Relaxed crystal structures

MgSiF6 (P312), relaxed in r2SCAN:
{"group": "P312", "cell": {"a": 4.759, "c": 12.952}, "sites": [["Si", "1a", 0, 0, 0], ["Si", "2i", "2/3", "1/3", 0.3312], ["Mg", "1b", 0, 0, 0.5], ["Mg", "2h", "1/3", "2/3", 0.1643], ["F", "6l", 0.282, 0.2966, 0.0762], ["F", "6l", 0.3977, 0.0277, 0.2555], ["F", "6l", 0.9381, 0.6396, 0.4067]]}

MgSiF6 (P-31c), relaxed in r2SCAN:
{"group": "P-31c", "cell": {"a": 4.736, "c": 8.745}, "sites": [["Si", "2b", 0, 0, 0], ["Mg", "2c", "1/3", "2/3", 0.25], ["F", "12i", 0.2749, 0.3057, 0.112]]}
